Relaxed structures from a DFT study of interstitial H in amorphous In-Zn oxide (In:Zn = 1:3)

They can include metastable forms and reference structures, such as a clean host or a free molecule. Learned potentials proposed many of the starting structures, and made any amorphous part.

A periodic cell (HIn18O81Zn54, charge +1), relaxed in r2SCAN:
154
Lattice="12.4215 0 0 0 12.4215 0 0 0 12.4215" pbc="T T T"
Zn 7.326 4.155 0.16
O 3.259 7.262 0.196
O 10.426 6.626 0.262
Zn 1.339 6.95 0.294
Zn 5.007 11.175 0.304
O 6.109 0.409 0.599
Zn 0.795 2.588 0.649
Zn 10.502 4.614 0.584
O 1.618 4.806 0.571
In 3.796 5.013 0.607
O 10.213 11.737 0.551
O 0.926 10.196 0.679
O 5.4 9.274 0.847
O 12.394 0.767 0.857
In 4.367 1.575 1.027
In 1.746 12.191 1.408
O 7.705 7.084 1.527
O 2.379 1.843 1.581
O 4.954 3.483 1.632
O 8.738 4.313 1.601
O 8.116 10.704 1.571
O 11.704 3.495 1.651
Zn 11.029 7.569 1.785
O 3.858 11.868 1.806
O 8.891 1.269 2.044
Zn 6.223 5.897 1.984
O 0.492 7.047 1.979
Zn 7.32 0.007 2.135
In 4.049 8.181 2.056
In 7.151 8.999 2.129
Zn 9.991 10.973 2.321
Zn 11.369 1.335 2.366
In 0.541 4.997 2.517
O 4.36 6.152 2.461
Zn 0.613 9.385 2.461
O 11.062 9.351 2.597
Zn 8.794 5.909 2.798
Zn 8.49 2.936 2.96
O 2.385 8.712 3.155
O 1.213 11.249 3.284
Zn 5.051 3.041 3.45
O 10.407 6.616 3.409
Zn 2.114 2.322 3.496
O 2.287 4.308 3.477
O 5.611 8.613 3.615
O 10.732 12.246 3.616
Zn 4.474 12.308 3.614
O 6.445 12.013 3.835
O 0.294 1.733 3.875
O 7.129 5.753 3.854
O 8.258 8.902 3.883
O 6.878 2.513 4.006
O 3.836 1.623 4.104
Zn 3.776 5.506 4.173
Zn 2.612 10.357 4.238
In 10.171 8.573 4.467
Zn 0.134 12.299 4.499
Zn 9.41 0.693 4.577
O 12.278 4.712 4.555
O 9.602 2.693 4.658
Zn 6.044 10.25 4.722
Zn 11.571 2.936 4.84
Zn 1.675 7.777 4.766
Zn 6.75 4.261 4.986
O 4.796 4.171 5.08
In 7.144 7.546 5.065
O 12.198 8.059 5.099
O 4.225 10.991 5.053
Zn 11.245 6.204 5.207
Zn 6.627 0.972 5.252
Zn 1.63 4.53 5.379
O 2.617 6.335 5.639
Zn 3.962 2.565 5.914
O 9.198 6.997 5.871
O 2.048 9.392 5.951
O 8.343 0.378 6.12
O 10.33 9.92 6.077
O 2.164 2.998 6.303
O 7.065 9.557 6.259
In 12.398 9.713 6.426
O 0.297 11.823 6.365
O 5.703 6.894 6.579
O 5.38 1.49 6.738
Zn 3.591 10.33 6.734
O 11.257 2.495 6.793
In 9.185 2.888 6.783
O 7.334 3.872 6.768
Zn 3.773 7.353 6.99
In 8.707 10.834 6.959
O 11.782 5.952 7.101
Zn 11.55 0.66 7.356
Zn 6.519 5.452 7.627
Zn 1.156 6.012 7.736
In 9.675 6.518 7.827
Zn 11.673 4.094 7.89
O 4.512 9.07 7.886
Zn 1.734 2.57 8.1
In 6.49 8.457 8.072
Zn 1.324 11.756 8.204
Zn 4.385 0.612 8.275
In 6.521 2.458 8.258
O 9.796 4.445 8.286
O 3.226 11.524 8.268
O 10.243 11.872 8.266
O 2.487 7.082 8.489
O 0.389 9.855 8.489
O 0.585 1.087 8.622
O 7.67 6.775 8.559
O 8.54 2.14 8.677
O 0.951 4.3 8.746
O 7.879 9.989 8.823
O 3.401 2.13 9.018
O 5.88 4.287 9.154
O 6.055 0.682 9.369
O 10.468 7.589 9.381
Zn 1.075 8.321 9.431
Zn 11.305 10.664 9.425
Zn 9.269 0.542 9.519
Zn 4.017 10.164 9.479
Zn 6.865 11.349 9.865
Zn 4.272 3.594 10.041
Zn 9.162 8.867 9.962
O 5.501 7.465 10.108
In 9.385 3.639 10.226
Zn 6.583 5.835 10.402
O 2.683 9.063 10.368
Zn 12.268 1.366 10.461
In 3.477 7.064 10.454
O 0.193 11.807 10.636
O 10.408 1.745 10.718
Zn 2.873 1.331 10.78
In 1.042 4.576 10.846
O 3.232 5.005 10.822
O 0.746 6.863 10.819
O 5.366 10.543 10.814
Zn 11.156 6.584 10.852
H 1.15 11.897 10.888
O 10.5 9.943 10.968
O 8.238 12.167 11
O 11.224 4.558 11.079
O 8.316 5.295 11.114
Zn 6.384 1.334 11.248
O 1.269 2.484 11.162
O 4.558 2.203 11.458
Zn 6.05 8.758 11.465
O 7.905 2.571 11.618
O 7.996 8.735 11.56
O 2.642 12.059 11.713
Zn 2.243 10.144 11.774
Zn 8.863 10.527 12.08
Zn 8.555 6.953 12.2
Zn 11.763 10.987 12.239
In 9.278 1.095 12.414
O 5.846 5.414 12.411

A periodic cell (HIn18O81Zn54, charge +1), relaxed in HSE06:
154
Lattice="12.4215 0 0 0 12.4215 0 0 0 12.4215" pbc="T T T"
O 5.854 5.385 0.01
Zn 7.361 4.154 0.164
O 3.274 7.265 0.199
O 10.428 6.644 0.266
Zn 1.359 6.936 0.302
Zn 5.053 11.173 0.324
O 6.111 0.427 0.607
Zn 10.51 4.636 0.586
O 1.646 4.821 0.568
In 3.807 5.013 0.608
O 10.197 11.732 0.556
Zn 0.759 2.562 0.659
O 0.919 10.201 0.668
O 12.376 0.746 0.877
O 5.402 9.27 0.859
In 4.345 1.568 1.011
In 1.738 12.189 1.395
O 7.699 7.092 1.527
O 2.361 1.825 1.569
O 4.904 3.462 1.632
O 11.723 3.535 1.64
O 8.744 4.321 1.619
O 8.104 10.696 1.576
Zn 11.048 7.553 1.809
O 3.855 11.885 1.781
O 8.935 1.277 2.016
Zn 6.226 5.904 1.994
O 0.501 7.024 1.983
Zn 7.336 0.015 2.133
In 4.055 8.178 2.058
In 7.154 8.994 2.136
Zn 9.98 10.948 2.323
Zn 11.319 1.262 2.372
In 0.561 4.99 2.513
O 4.363 6.157 2.454
Zn 0.618 9.407 2.452
O 11.07 9.345 2.612
Zn 8.791 5.925 2.803
Zn 8.507 2.92 2.961
O 2.392 8.709 3.146
O 1.227 11.259 3.273
Zn 5.051 3.016 3.444
O 10.4 6.629 3.429
Zn 2.1 2.31 3.479
O 2.284 4.297 3.474
O 5.623 8.609 3.604
O 10.703 12.21 3.648
Zn 4.469 12.3 3.602
O 6.438 12.017 3.823
O 0.266 1.724 3.862
O 7.134 5.759 3.866
O 8.269 8.879 3.877
O 6.884 2.507 3.997
O 3.823 1.61 4.098
Zn 3.777 5.5 4.161
Zn 2.605 10.346 4.238
O 12.281 4.715 4.549
In 10.175 8.569 4.477
Zn 0.132 12.291 4.486
Zn 9.418 0.684 4.634
O 9.598 2.678 4.684
Zn 6.047 10.248 4.712
Zn 11.574 2.941 4.84
Zn 1.675 7.791 4.775
Zn 6.743 4.252 4.979
O 4.225 10.979 5.038
O 4.798 4.162 5.056
In 7.158 7.544 5.065
O 12.198 8.07 5.116
Zn 11.267 6.212 5.215
Zn 6.624 0.965 5.252
Zn 1.635 4.54 5.367
O 2.63 6.343 5.622
Zn 3.954 2.569 5.895
O 9.206 6.997 5.886
O 2.033 9.411 5.951
O 8.311 0.318 6.124
O 10.325 9.899 6.093
O 7.074 9.537 6.243
O 2.167 3.021 6.313
In 12.389 9.716 6.433
O 0.283 11.819 6.356
O 5.719 6.886 6.573
O 5.38 1.508 6.74
Zn 3.599 10.322 6.726
O 11.251 2.51 6.803
In 9.2 2.946 6.795
O 7.344 3.884 6.762
Zn 3.788 7.326 6.993
In 8.706 10.814 6.957
O 11.797 5.954 7.115
Zn 11.551 0.664 7.358
Zn 6.538 5.458 7.643
Zn 1.159 5.999 7.788
In 9.677 6.532 7.832
Zn 11.674 4.107 7.9
O 4.529 9.062 7.876
In 6.498 8.457 8.045
Zn 1.738 2.579 8.103
In 6.532 2.462 8.241
Zn 1.342 11.759 8.172
Zn 4.392 0.625 8.282
O 9.796 4.467 8.299
O 3.244 11.522 8.255
O 10.235 11.881 8.261
O 2.501 7.08 8.499
O 0.388 9.857 8.484
O 0.593 1.081 8.611
O 7.673 6.799 8.551
O 8.542 2.165 8.655
O 0.944 4.294 8.778
O 7.864 9.994 8.803
O 3.394 2.13 9.024
O 5.884 4.271 9.149
O 6.069 0.702 9.362
O 10.453 7.584 9.386
Zn 1.099 8.335 9.431
Zn 11.308 10.683 9.42
Zn 9.257 0.562 9.5
Zn 4.022 10.147 9.469
Zn 6.859 11.353 9.863
Zn 4.272 3.591 10.041
Zn 9.151 8.87 9.959
O 5.489 7.446 10.128
In 9.387 3.651 10.23
Zn 12.259 1.374 10.437
Zn 6.56 5.816 10.427
O 2.693 9.059 10.379
In 3.475 7.061 10.467
O 0.176 11.822 10.637
O 10.398 1.757 10.709
Zn 2.848 1.351 10.785
O 3.239 5.008 10.825
O 0.754 6.858 10.82
O 5.365 10.544 10.813
In 1.046 4.577 10.869
Zn 11.168 6.591 10.856
H 1.125 11.917 10.905
O 10.488 9.956 10.95
O 8.239 12.169 10.986
O 11.221 4.563 11.077
O 8.314 5.295 11.112
Zn 6.379 1.348 11.249
O 1.24 2.493 11.174
O 4.545 2.192 11.457
Zn 6.045 8.759 11.463
O 7.918 2.568 11.611
O 7.991 8.735 11.556
O 2.596 12.075 11.7
Zn 2.236 10.169 11.759
Zn 8.858 10.526 12.075
Zn 8.561 6.96 12.207
Zn 11.749 10.994 12.23
In 9.274 1.081 12.387

A periodic cell (HIn18O81Zn54, charge +1), relaxed in r2SCAN:
154
Lattice="12.4215 0 0 0 12.4215 0 0 0 12.4215" pbc="T T T"
In 9.291 1.055 0.04
Zn 7.329 4.156 0.118
O 3.201 7.299 0.183
Zn 1.246 7.594 0.211
O 10.385 6.586 0.277
Zn 4.773 11.149 0.28
O 0.855 9.661 0.469
O 10.327 11.715 0.497
O 1.724 4.539 0.614
Zn 10.52 4.573 0.615
In 3.771 5.178 0.581
O 5.934 0.35 0.651
Zn 1.071 2.593 0.674
O 0.211 0.757 0.782
O 5.418 9.267 0.813
In 4.549 1.855 1.009
In 1.919 12.149 1.447
O 7.654 7.031 1.537
O 8.134 10.679 1.527
O 11.755 3.424 1.634
O 8.741 4.299 1.591
O 2.615 1.741 1.673
O 5.1 3.696 1.754
Zn 11.021 7.495 1.813
O 0.48 6.97 1.872
O 8.682 1.235 2.026
Zn 6.186 5.805 2.002
In 4.03 8.28 2.036
In 7.136 8.975 2.104
O 3.746 11.287 2.113
Zn 7.225 12.337 2.113
Zn 11.548 1.454 2.24
Zn 10.007 10.944 2.255
Zn 0.584 9.336 2.442
In 0.644 4.976 2.462
O 4.343 6.243 2.457
O 11.037 9.312 2.592
Zn 8.77 5.898 2.802
Zn 8.445 2.939 2.943
O 2.335 8.649 3.156
O 1.13 11.163 3.182
O 10.694 12.382 3.398
Zn 5.06 3.06 3.538
O 2.362 4.281 3.499
O 10.387 6.582 3.451
Zn 2.19 2.311 3.562
O 5.601 8.649 3.623
Zn 4.479 12.318 3.6
O 8.263 8.882 3.842
O 0.373 1.72 3.851
O 7.115 5.742 3.88
O 6.434 12.014 3.863
O 6.889 2.531 4.07
Zn 2.705 10.367 4.056
O 3.898 1.618 4.187
Zn 3.813 5.543 4.166
Zn 12.419 12.252 4.251
Zn 9.332 0.746 4.402
O 12.347 4.675 4.5
In 10.157 8.55 4.484
O 9.633 2.72 4.616
Zn 5.973 10.264 4.75
Zn 11.598 2.912 4.809
Zn 1.68 7.807 4.812
Zn 6.763 4.278 5.048
In 7.13 7.568 5.043
O 12.18 8.036 5.133
O 4.183 11.036 5.107
O 4.795 4.208 5.151
Zn 11.326 6.165 5.17
Zn 6.61 0.972 5.281
Zn 1.674 4.508 5.392
O 2.632 6.345 5.634
O 9.157 7.097 5.919
O 1.966 9.52 5.863
O 10.385 10.094 5.93
Zn 3.976 2.599 6.008
O 8.403 0.43 6.06
O 7.075 9.595 6.24
O 0.23 11.958 6.188
H 1.138 12.258 6.345
O 2.162 2.988 6.39
In 12.385 9.721 6.421
O 5.727 6.888 6.582
Zn 3.485 10.351 6.747
O 5.392 1.487 6.784
O 11.278 2.452 6.773
In 9.189 2.781 6.758
O 7.377 3.849 6.806
In 8.719 10.861 6.914
Zn 3.79 7.307 6.998
O 11.779 5.876 7.066
Zn 11.553 0.685 7.512
Zn 6.546 5.449 7.636
Zn 1.133 5.96 7.775
In 9.673 6.448 7.815
O 4.488 9.06 7.814
Zn 11.675 4.034 7.894
In 6.485 8.465 8.038
Zn 1.714 2.52 8.207
Zn 4.385 0.574 8.297
In 6.541 2.45 8.308
O 9.805 4.384 8.296
O 3.177 11.506 8.334
O 10.234 11.855 8.272
O 2.447 7.09 8.463
O 0.306 9.836 8.464
O 7.675 6.792 8.585
O 0.594 0.993 8.719
O 8.569 2.086 8.701
O 0.926 4.269 8.801
O 7.907 9.975 8.786
Zn 1.354 11.636 8.924
O 3.425 2.102 9.058
O 5.869 4.291 9.131
O 6.067 0.646 9.372
O 10.48 7.525 9.364
Zn 1.002 8.297 9.408
Zn 4.039 10.067 9.463
Zn 11.238 10.645 9.468
Zn 9.289 0.509 9.583
Zn 6.869 11.299 9.833
Zn 9.096 8.733 9.928
Zn 4.25 3.647 10.021
O 5.441 7.47 10.059
In 9.43 3.582 10.246
O 2.576 9.127 10.339
Zn 6.558 5.848 10.389
In 3.404 7.123 10.443
O 0.339 11.534 10.653
Zn 12.371 1.102 10.796
O 10.478 1.653 10.783
O 3.199 5.051 10.797
O 0.717 6.885 10.828
O 5.377 10.501 10.762
Zn 2.979 1.319 10.852
In 1.043 4.567 10.911
Zn 11.138 6.55 10.876
O 10.393 9.851 10.948
O 8.189 12.156 11.043
O 1.355 2.423 11.148
O 11.24 4.524 11.119
O 8.31 5.253 11.082
Zn 6.435 1.235 11.256
O 4.671 2.289 11.43
Zn 6.022 8.734 11.444
O 7.964 8.667 11.541
Zn 1.931 10.516 11.464
O 7.922 2.528 11.636
O 3.017 12.063 11.922
Zn 8.829 10.492 12.058
Zn 8.517 6.898 12.215
Zn 11.727 10.661 12.206
O 5.828 5.419 12.337

A periodic cell (HIn18O81Zn54, charge +1), relaxed in HSE06:
154
Lattice="12.4215 0 0 0 12.4215 0 0 0 12.4215" pbc="T T T"
In 9.293 1.043 0.002
Zn 7.357 4.151 0.122
O 3.204 7.285 0.186
Zn 1.249 7.579 0.216
O 10.388 6.595 0.285
Zn 4.77 11.153 0.292
O 0.829 9.639 0.45
O 10.32 11.713 0.49
O 1.733 4.53 0.612
Zn 10.52 4.583 0.622
In 3.772 5.172 0.586
O 5.924 0.362 0.655
Zn 1.055 2.581 0.673
O 0.212 0.746 0.815
O 5.409 9.265 0.825
In 4.541 1.856 0.997
O 7.645 7.042 1.535
O 8.13 10.671 1.532
In 1.929 12.171 1.453
O 11.761 3.434 1.64
O 8.742 4.301 1.609
O 2.62 1.747 1.667
O 5.067 3.677 1.756
Zn 11.04 7.49 1.832
O 0.484 6.939 1.871
O 8.694 1.244 1.964
Zn 6.188 5.812 2.005
In 4.037 8.266 2.035
In 7.134 8.976 2.109
O 3.738 11.31 2.119
Zn 7.238 12.346 2.106
Zn 11.541 1.456 2.253
Zn 10.007 10.952 2.251
O 4.344 6.24 2.447
Zn 0.587 9.369 2.423
In 0.649 4.963 2.459
O 11.042 9.319 2.604
Zn 8.766 5.912 2.801
Zn 8.465 2.904 2.942
O 2.341 8.652 3.135
O 1.139 11.175 3.17
O 10.677 12.386 3.416
Zn 5.069 3.042 3.54
O 2.353 4.286 3.497
O 10.38 6.595 3.46
Zn 2.191 2.317 3.555
O 5.61 8.642 3.611
Zn 4.487 12.315 3.615
O 8.269 8.857 3.837
O 0.369 1.726 3.862
O 7.119 5.749 3.885
O 6.437 12.015 3.856
Zn 2.712 10.365 4.04
O 6.9 2.527 4.07
O 3.891 1.616 4.188
Zn 3.813 5.542 4.159
Zn 0.002 12.255 4.233
Zn 9.372 0.725 4.498
O 12.342 4.683 4.498
In 10.158 8.547 4.482
O 9.633 2.701 4.65
Zn 5.981 10.257 4.738
Zn 11.606 2.922 4.828
Zn 1.679 7.826 4.803
Zn 6.761 4.273 5.039
In 7.143 7.561 5.041
O 4.8 4.208 5.132
O 12.178 8.041 5.139
O 4.189 11.018 5.103
Zn 11.333 6.175 5.181
Zn 6.619 0.967 5.284
Zn 1.675 4.531 5.382
O 2.643 6.364 5.615
O 9.173 7.086 5.924
O 1.951 9.541 5.852
O 10.377 10.064 5.947
Zn 3.974 2.613 5.996
O 8.374 0.364 6.079
O 7.084 9.568 6.225
O 0.208 11.95 6.173
H 1.113 12.24 6.332
O 2.169 3.027 6.402
In 12.378 9.715 6.418
O 5.741 6.883 6.574
Zn 3.483 10.345 6.743
O 5.394 1.506 6.787
O 11.269 2.471 6.795
In 9.204 2.859 6.779
O 7.382 3.867 6.803
In 8.715 10.833 6.915
Zn 3.798 7.292 6.998
O 11.793 5.883 7.084
Zn 11.546 0.687 7.5
Zn 6.559 5.46 7.656
Zn 1.136 5.947 7.826
In 9.675 6.47 7.821
O 4.499 9.051 7.807
Zn 11.674 4.054 7.913
In 6.488 8.465 8.011
Zn 1.72 2.523 8.206
Zn 4.393 0.583 8.303
In 6.548 2.455 8.292
O 9.802 4.413 8.312
O 3.192 11.501 8.333
O 10.226 11.859 8.265
O 2.461 7.083 8.476
O 0.307 9.827 8.451
O 7.678 6.82 8.575
O 0.598 0.982 8.695
O 8.568 2.116 8.678
O 0.921 4.26 8.833
O 7.888 9.978 8.767
Zn 1.359 11.627 8.903
O 3.416 2.092 9.067
O 5.868 4.278 9.127
O 6.082 0.663 9.362
O 10.464 7.519 9.375
Zn 1.025 8.303 9.412
Zn 11.241 10.651 9.449
Zn 4.04 10.049 9.459
Zn 9.273 0.529 9.556
Zn 6.86 11.301 9.833
Zn 9.079 8.737 9.926
Zn 4.248 3.639 10.021
O 5.427 7.454 10.084
In 9.424 3.595 10.251
Zn 6.531 5.829 10.418
O 2.584 9.12 10.352
In 3.403 7.112 10.457
O 0.343 11.535 10.637
Zn 12.365 1.108 10.741
O 10.47 1.659 10.762
O 3.2 5.047 10.805
O 0.721 6.869 10.825
O 5.373 10.501 10.759
Zn 2.967 1.319 10.864
In 1.047 4.562 10.931
Zn 11.143 6.545 10.882
O 10.38 9.868 10.922
O 8.188 12.16 11.027
O 11.234 4.518 11.124
O 8.305 5.26 11.082
O 1.337 2.418 11.151
Zn 6.434 1.244 11.253
O 4.662 2.279 11.429
Zn 6.018 8.74 11.448
O 7.959 8.671 11.542
Zn 1.918 10.509 11.473
O 7.935 2.532 11.611
O 3.003 12.055 11.934
Zn 8.826 10.495 12.055
Zn 8.524 6.907 12.224
Zn 11.716 10.666 12.179
O 5.828 5.39 12.358

A periodic cell (HIn18O81Zn54, charge +1), relaxed in r2SCAN:
154
Lattice="12.4215 0 0 0 12.4215 0 0 0 12.4215" pbc="T T T"
O 10.448 6.59 0.143
Zn 7.297 4.109 0.197
O 3.248 7.301 0.2
Zn 1.338 7.715 0.233
Zn 4.773 11.157 0.259
O 10.314 11.67 0.447
O 1.034 9.832 0.531
O 5.946 0.368 0.604
O 1.703 4.555 0.608
In 3.759 5.142 0.631
Zn 1.014 2.563 0.674
Zn 10.485 4.613 0.683
O 0.177 0.682 0.788
O 5.443 9.264 0.805
In 4.465 1.774 1.023
In 1.898 12.07 1.448
O 7.688 7.038 1.498
O 8.165 10.666 1.503
O 11.754 3.422 1.64
O 8.728 4.283 1.612
O 2.535 1.711 1.678
O 5.06 3.621 1.733
Zn 11.033 7.512 1.724
O 0.497 7.014 1.825
O 8.698 1.21 1.973
Zn 6.191 5.874 2.017
In 4.047 8.298 2.051
In 7.156 8.982 2.094
O 3.787 11.329 2.064
Zn 7.231 12.319 2.086
Zn 11.585 1.387 2.289
Zn 10.028 10.982 2.251
In 0.611 5.011 2.448
O 4.344 6.24 2.468
O 11.052 9.317 2.527
Zn 0.595 9.367 2.471
Zn 8.764 5.902 2.816
Zn 8.482 2.871 2.957
O 2.347 8.653 3.164
O 1.136 11.183 3.247
O 10.434 6.553 3.329
Zn 2.18 2.324 3.548
Zn 5.092 3.036 3.527
O 2.332 4.302 3.478
O 10.76 12.345 3.452
O 5.622 8.636 3.605
Zn 4.453 12.305 3.608
O 8.291 8.798 3.808
O 6.426 12.007 3.839
O 0.375 1.728 3.885
O 7.112 5.739 3.87
O 6.912 2.535 4.094
Zn 2.652 10.349 4.146
O 3.887 1.621 4.176
Zn 3.803 5.524 4.165
In 10.197 8.531 4.408
Zn 9.435 0.668 4.51
O 12.312 4.688 4.484
Zn 0.11 12.285 4.465
O 9.642 2.671 4.629
Zn 5.959 10.253 4.729
Zn 11.603 2.915 4.833
Zn 1.663 7.777 4.803
In 7.162 7.547 5.048
O 4.796 4.192 5.127
Zn 6.751 4.287 5.065
O 12.174 8.024 5.106
O 4.183 11.022 5.108
Zn 11.26 6.154 5.154
Zn 6.626 0.952 5.263
Zn 1.634 4.532 5.369
O 2.639 6.336 5.634
O 9.259 6.931 5.817
O 1.988 9.424 5.9
O 10.306 9.974 5.934
Zn 3.95 2.602 5.987
O 8.398 0.395 6.091
O 7.084 9.549 6.184
O 0.246 11.848 6.307
O 2.173 3.087 6.432
In 12.362 9.769 6.377
O 5.757 6.872 6.607
O 5.378 1.485 6.769
O 11.257 2.441 6.8
In 9.187 2.807 6.756
O 7.385 3.896 6.832
Zn 3.421 10.406 6.754
In 8.727 10.828 6.933
Zn 3.776 7.32 6.969
O 11.818 5.829 7.058
Zn 11.589 0.592 7.401
Zn 6.65 5.516 7.732
Zn 1.162 5.931 7.775
In 9.789 6.474 7.771
O 4.436 9.07 7.802
Zn 11.673 4.001 7.933
In 6.419 8.511 7.974
Zn 1.678 2.543 8.201
Zn 4.345 0.605 8.299
In 6.51 2.461 8.271
O 9.801 4.413 8.331
O 3.159 11.532 8.347
O 10.269 11.726 8.327
O 0.322 9.794 8.436
O 2.493 7.04 8.487
O 7.796 6.967 8.541
Zn 1.229 11.66 8.609
O 0.541 1.059 8.717
O 8.541 2.069 8.68
O 7.798 10.021 8.757
O 0.896 4.3 8.876
O 3.397 2.142 9.054
O 5.894 4.308 9.162
O 10.477 7.772 9.199
Zn 1.142 8.318 9.309
O 6.029 0.697 9.399
Zn 4.044 10.123 9.449
Zn 9.356 0.491 9.526
Zn 11.22 10.427 9.532
Zn 8.811 8.556 9.716
Zn 6.867 11.367 9.884
Zn 4.222 3.671 10.002
O 5.497 7.461 10.069
In 9.228 3.573 10.195
O 2.63 9.133 10.351
Zn 6.441 5.79 10.522
In 3.463 7.156 10.473
O 0.317 11.524 10.565
Zn 12.376 1.064 10.671
Zn 2.894 1.381 10.848
O 10.461 1.677 10.774
O 3.225 5.093 10.817
O 5.378 10.512 10.765
In 1.071 4.7 10.945
O 0.699 6.983 10.857
Zn 11.207 7.563 11.006
O 8.331 12.033 10.979
O 8.24 5.237 11.093
Zn 6.307 1.331 11.25
O 1.256 2.482 11.154
O 11.203 4.194 11.232
O 10.713 9.523 11.176
H 11.386 3.236 11.27
Zn 1.943 10.623 11.316
Zn 6.055 8.765 11.441
O 4.577 2.356 11.466
O 8.012 8.654 11.479
O 7.86 2.51 11.618
O 3.015 12.133 11.899
Zn 8.978 10.365 12.022
Zn 8.545 6.868 12.185
Zn 11.868 10.809 12.268
In 9.247 0.994 12.407
O 5.814 5.401 12.409

A periodic cell (HIn18O81Zn54, charge +1), relaxed in HSE06:
154
Lattice="12.4215 0 0 0 12.4215 0 0 0 12.4215" pbc="T T T"
O 5.817 5.364 0.012
Zn 7.333 4.106 0.194
O 10.45 6.603 0.153
O 3.251 7.286 0.203
Zn 1.339 7.693 0.244
Zn 4.774 11.16 0.266
O 10.307 11.674 0.444
O 1.016 9.814 0.522
O 5.934 0.381 0.605
O 1.716 4.551 0.603
In 3.763 5.135 0.637
Zn 1.003 2.553 0.672
Zn 10.492 4.62 0.684
O 0.182 0.666 0.807
O 5.434 9.261 0.816
In 4.45 1.772 1.007
O 7.677 7.047 1.493
O 8.16 10.657 1.506
In 1.908 12.087 1.45
O 11.768 3.431 1.641
O 8.736 4.29 1.625
O 2.534 1.713 1.673
O 5.008 3.6 1.74
Zn 11.053 7.506 1.748
O 0.502 6.977 1.83
O 8.697 1.219 1.931
Zn 6.193 5.878 2.021
In 4.052 8.284 2.05
In 7.155 8.981 2.094
O 3.783 11.359 2.065
Zn 7.234 12.323 2.077
Zn 10.028 10.983 2.247
Zn 11.59 1.373 2.299
In 0.622 4.993 2.448
O 4.346 6.239 2.46
O 11.059 9.321 2.543
Zn 0.599 9.402 2.462
Zn 8.761 5.921 2.812
Zn 8.491 2.853 2.954
O 2.354 8.657 3.147
O 1.15 11.198 3.239
O 10.424 6.57 3.345
Zn 2.18 2.325 3.543
Zn 5.091 3.021 3.531
O 2.326 4.302 3.479
O 10.743 12.348 3.461
O 5.631 8.631 3.591
Zn 4.457 12.304 3.624
O 8.298 8.774 3.796
O 6.427 12.012 3.833
O 0.37 1.734 3.893
O 7.116 5.745 3.874
O 6.917 2.534 4.09
Zn 2.657 10.344 4.138
O 3.878 1.619 4.185
Zn 3.803 5.525 4.159
In 10.197 8.531 4.412
O 12.311 4.694 4.483
Zn 0.11 12.285 4.454
Zn 9.451 0.667 4.559
O 9.638 2.665 4.656
Zn 5.967 10.25 4.712
Zn 11.606 2.925 4.846
Zn 1.662 7.797 4.799
In 7.174 7.543 5.039
O 4.8 4.194 5.114
Zn 6.749 4.282 5.058
O 12.171 8.036 5.115
O 4.19 11.005 5.104
Zn 11.274 6.166 5.161
Zn 6.635 0.951 5.266
Zn 1.637 4.552 5.362
O 2.647 6.353 5.616
O 9.264 6.929 5.827
O 1.975 9.445 5.89
O 10.301 9.949 5.95
Zn 3.947 2.617 5.982
O 8.38 0.344 6.096
O 7.096 9.535 6.163
O 0.212 11.841 6.293
O 2.18 3.124 6.448
In 12.356 9.771 6.378
O 5.769 6.87 6.594
Zn 3.427 10.393 6.75
O 5.382 1.505 6.775
O 11.247 2.457 6.817
In 9.2 2.868 6.77
O 7.391 3.908 6.83
In 8.73 10.812 6.93
Zn 3.783 7.299 6.974
O 11.825 5.836 7.074
Zn 11.583 0.593 7.4
Zn 6.654 5.524 7.741
Zn 1.159 5.92 7.825
In 9.794 6.493 7.769
O 4.449 9.057 7.799
Zn 11.665 4.02 7.948
In 6.427 8.517 7.933
Zn 1.682 2.548 8.204
Zn 4.356 0.611 8.303
In 6.521 2.466 8.259
O 9.792 4.44 8.341
O 3.176 11.525 8.342
O 10.258 11.729 8.327
O 0.326 9.789 8.427
O 2.499 7.036 8.498
O 7.79 6.991 8.522
Zn 1.244 11.655 8.604
O 0.548 1.049 8.7
O 8.545 2.097 8.664
O 7.783 10.022 8.731
O 0.884 4.293 8.906
O 3.392 2.132 9.06
O 5.894 4.296 9.155
O 10.456 7.77 9.203
Zn 1.161 8.329 9.317
O 6.047 0.711 9.391
Zn 4.048 10.107 9.445
Zn 9.343 0.507 9.511
Zn 11.226 10.431 9.521
Zn 8.778 8.542 9.704
Zn 6.864 11.364 9.877
Zn 4.22 3.662 10
O 5.481 7.438 10.1
In 9.224 3.584 10.194
O 2.642 9.127 10.363
Zn 6.414 5.766 10.548
In 3.459 7.147 10.486
Zn 12.369 1.065 10.64
O 0.327 11.524 10.557
O 10.457 1.681 10.767
O 3.226 5.089 10.819
O 5.38 10.511 10.761
Zn 2.886 1.378 10.853
O 0.697 6.974 10.859
In 1.081 4.692 10.961
Zn 11.204 7.566 11.002
O 8.33 12.036 10.966
O 8.235 5.24 11.089
Zn 6.307 1.339 11.248
O 1.244 2.475 11.156
O 11.187 4.183 11.232
O 10.711 9.532 11.163
H 11.364 3.228 11.266
Zn 1.937 10.611 11.335
Zn 6.05 8.767 11.444
O 4.572 2.346 11.462
O 8.009 8.654 11.475
O 7.874 2.511 11.599
O 3.009 12.126 11.906
Zn 8.98 10.365 12.016
Zn 8.552 6.874 12.19
Zn 11.861 10.815 12.251
In 9.245 0.984 12.383
